Relaxed surfaces of Ta2Nb2C3 (C2/m)

Miller indices refer to the conventional cell with roughly a = 10.4 Å, b = 3.2 Å, c = 5.5 Å, beta = 100.1°. A slab's termination, or an adsorbate's site, needn't be the most stable one. Unless it was free, the lattice is the bulk crystal's, which may come from another functional.

A (31-1) slab (12 C, 8 Nb and 8 Ta atoms), relaxed in RPBE:
28
Lattice="6.325 0 0 -3.1543 6.3062 0 0 0 21.7047" pbc="T T F"
C 0 0.014 7.373
C 3.148 3.122 7.41
C 0.03 3.192 7.397
Ta 1.497 1.637 7.63
Nb 4.813 1.647 7.601
Nb -1.654 4.644 7.616
Ta 1.668 4.689 7.625
C 1.578 1.585 9.724
Nb -0.007 3.189 9.684
C 1.594 4.716 9.725
C -1.598 4.761 9.736
Ta 0.022 0.004 9.764
Ta 3.145 3.17 9.796
Nb 0.004 6.291 9.8
Ta 1.598 1.58 11.909
Ta -1.604 4.746 11.941
Nb 1.585 4.765 11.904
C 3.149 0.035 11.98
Nb 4.749 1.562 12.02
C 3.165 3.166 11.981
C -3.138 6.295 11.969
Nb 0.072 0.107 14.089
Ta 3.074 0.062 14.079
Nb -0.07 3.104 14.104
Ta 3.246 3.114 14.074
C 1.595 1.629 14.294
C 4.712 1.559 14.307
C -1.582 4.736 14.332

A (31-1) slab with CO added as an adsorbate (13 C, 8 Nb, 1 O and 8 Ta atoms), relaxed in RPBE with the first 14 atoms held:
30
Lattice="6.325 0 0 -3.1543 6.3062 0 0 0 21.7047" pbc="T T F"
C 0 0.014 6.123
C 0.03 3.192 6.147
C 3.148 3.122 6.16
Ta 1.497 1.637 6.38
Nb 4.813 1.647 6.351
Nb -1.654 4.644 6.366
Ta 1.668 4.689 6.375
Nb -0.007 3.189 8.434
Ta 0.022 0.004 8.514
C 1.578 1.585 8.474
Ta 3.145 3.17 8.546
C 1.594 4.716 8.475
C -1.598 4.761 8.486
Nb 0.004 6.291 8.55
C 3.153 0.034 10.727
Ta 1.597 1.585 10.664
Nb 4.753 1.569 10.747
C 3.168 3.16 10.747
Ta -1.607 4.744 10.684
Nb 1.605 4.766 10.7
C -3.132 6.3 10.735
Ta 3.114 0.001 12.82
Nb 0.029 0.062 12.88
Ta 3.176 3.14 12.863
Nb -0.038 3.152 12.858
C -1.544 4.728 12.95
C 4.696 1.59 13.036
C 1.569 1.581 13.064
C 1.477 4.732 13.271
O 2.451 4.727 14.261
